Relaxed surfaces of Cu2Al2TeS3 (C2)

Miller indices refer to the conventional cell with roughly a = 12.1 Å, b = 5.5 Å, c = 5.6 Å, beta = 116.2°. A slab's termination, or an adsorbate's site, needn't be the most stable one. Unless it was free, the lattice is the bulk crystal's, which may come from another functional.

A (101) slab with H added as an adsorbate (8 Al, 8 Cu, 1 H, 12 S and 4 Te atoms, net moment 1 μB), relaxed in r2SCAN with the first 16 atoms held:
33
Lattice="5.4768 0 0 0 15.3018 0 0 0 20.345" pbc="T T F"
Te 4.257 13.488 5.615
S 4.233 9.703 5.728
S 4.145 5.792 5.837
S 4.154 2.136 6.102
Al 3.443 7.855 6.445
Cu 3.099 0.17 6.606
Cu 3.078 11.445 6.589
Al 3.276 4.022 6.849
Al 0.101 1.876 7.822
Cu 5.177 9.891 7.806
Cu 5.296 5.65 7.851
Te 1.335 7.773 7.89
Al 5.429 13.426 7.875
S 1.347 0.037 7.995
S 1.34 3.879 7.984
S 1.362 11.598 8.055
S 4.083 13.437 9.771
Cu 2.681 4.158 9.868
S 4.161 5.943 9.869
S 4.032 9.685 9.866
Al 2.692 11.571 9.949
Te 4.119 2.015 9.97
Cu 2.519 15.212 10.008
Al 2.784 7.764 10.064
Cu 0.251 13.901 11.205
Cu 0.323 9.677 11.279
Al 0.736 2.103 11.449
Al 0.034 5.889 11.786
S 1.391 7.738 11.802
S 1.507 4.115 11.872
S 1.539 0.182 12.079
Te 1.384 11.748 12.153
H 4.543 5.92 13.024

A (101) slab with H added as an adsorbate (8 Al, 8 Cu, 1 H, 12 S and 4 Te atoms, net moment 1 μB), relaxed in r2SCAN with the first 16 atoms held:
33
Lattice="5.4768 0 0 0 15.3018 0 0 0 20.345" pbc="T T F"
Te 4.257 13.488 5.615
S 4.233 9.703 5.728
S 4.145 5.792 5.837
S 4.154 2.136 6.102
Al 3.443 7.855 6.445
Cu 3.099 0.17 6.606
Cu 3.078 11.445 6.589
Al 3.276 4.022 6.849
Al 0.101 1.876 7.822
Cu 5.177 9.891 7.806
Cu 5.296 5.65 7.851
Te 1.335 7.773 7.89
Al 5.429 13.426 7.875
S 1.347 0.037 7.995
S 1.34 3.879 7.984
S 1.362 11.598 8.055
Cu 2.887 4.298 9.576
S 4.082 13.477 9.788
S 4.294 6.014 9.923
S 4.051 9.699 9.889
Al 2.708 11.598 9.949
Te 4.075 2.068 9.967
Cu 2.479 15.233 10.044
Al 2.821 7.774 10.087
H 1.641 4.677 10.623
Cu 0.268 13.935 11.234
Cu 0.357 9.575 11.301
Al 0.532 5.532 11.46
S 1.433 7.61 11.849
Al 0.343 2.237 11.877
S 1.433 0.345 12.085
Te 1.343 11.729 12.12
S 0.116 4.05 13.082

A (101) slab with H added as an adsorbate (8 Al, 8 Cu, 1 H, 12 S and 4 Te atoms, net moment 1 μB), relaxed in r2SCAN with the first 16 atoms held:
33
Lattice="5.4768 0 0 0 15.3018 0 0 0 20.345" pbc="T T F"
Te 4.257 13.488 5.615
S 4.233 9.703 5.728
S 4.145 5.792 5.837
S 4.154 2.136 6.102
Al 3.443 7.855 6.445
Cu 3.099 0.17 6.606
Cu 3.078 11.445 6.589
Al 3.276 4.022 6.849
Al 0.101 1.876 7.822
Cu 5.177 9.891 7.806
Cu 5.296 5.65 7.851
Te 1.335 7.773 7.89
Al 5.429 13.426 7.875
S 1.347 0.037 7.995
S 1.34 3.879 7.984
S 1.362 11.598 8.055
S 4.124 13.462 9.811
S 4.097 5.781 9.885
S 4.045 9.646 9.88
Al 2.729 11.586 9.937
Te 4.1 2.114 9.982
Al 2.83 7.708 10.064
Cu 2.601 15.201 10.074
Cu 2.357 4.082 10.18
Al 0.571 5.416 11.184
Cu 0.37 13.956 11.241
Cu 0.356 9.529 11.275
Al 0.816 2.578 11.404
S 1.365 7.509 11.758
S 1.436 0.494 11.958
Te 1.341 11.7 12.091
S 5.26 4.091 13.023
H 0.922 4.32 13.708

A (101) slab (8 Al, 8 Cu, 12 S and 4 Te atoms), relaxed in r2SCAN with the first 16 atoms held:
32
Lattice="5.4768 0 0 0 15.3018 0 0 0 20.345" pbc="T T F"
Te 4.257 13.488 5.615
S 4.233 9.703 5.728
S 4.145 5.792 5.837
S 4.154 2.136 6.102
Al 3.443 7.855 6.445
Cu 3.099 0.17 6.606
Cu 3.078 11.445 6.589
Al 3.276 4.022 6.849
Al 0.101 1.876 7.822
Cu 5.177 9.891 7.806
Cu 5.296 5.65 7.851
Te 1.335 7.773 7.89
Al 5.429 13.426 7.875
S 1.347 0.037 7.995
S 1.34 3.879 7.984
S 1.362 11.598 8.055
S 4.08 9.72 9.849
S 4.107 13.461 9.793
S 4.079 5.874 9.863
Te 4.065 1.991 9.953
Cu 2.533 4.114 10.013
Al 2.838 7.877 10.025
Al 2.689 11.636 9.973
Cu 2.437 15.16 10.038
Al 0.538 5.732 11.003
Cu 0.351 9.596 11.241
Cu 0.35 13.622 11.259
Al 0.679 1.902 11.419
S 1.41 7.623 11.744
S 1.393 3.961 12.026
S 1.503 0.064 12.118
Te 1.518 11.571 12.233

A (101) slab with H added as an adsorbate (8 Al, 8 Cu, 1 H, 12 S and 4 Te atoms, net moment 1 μB), relaxed in HSE06+D4 with the first 16 atoms held:
33
Lattice="5.4768 0 0 0 15.3018 0 0 0 20.345" pbc="T T F"
Te 4.257 13.488 5.615
S 4.233 9.703 5.728
S 4.145 5.792 5.837
S 4.154 2.136 6.102
Al 3.443 7.855 6.445
Cu 3.099 0.17 6.606
Cu 3.078 11.445 6.589
Al 3.276 4.022 6.849
Al 0.101 1.876 7.822
Cu 5.177 9.891 7.806
Cu 5.296 5.65 7.851
Te 1.335 7.773 7.89
Al 5.429 13.426 7.875
S 1.347 0.037 7.995
S 1.34 3.879 7.984
S 1.362 11.598 8.055
S 4.086 13.41 9.758
Te 4.127 2.053 9.948
Cu 2.655 4.196 9.898
S 4.154 5.967 9.861
S 3.99 9.685 9.866
Al 2.687 11.562 9.889
Al 2.764 7.764 10.039
Cu 2.578 15.234 9.969
Cu 0.178 14.031 11.185
Cu 0.305 9.69 11.256
Al 0.73 2.143 11.412
Al 0.011 5.925 11.767
S 1.391 7.75 11.783
S 1.474 4.143 11.895
S 1.552 0.232 12.051
Te 1.34 11.812 12.073
H 4.52 5.969 13.005
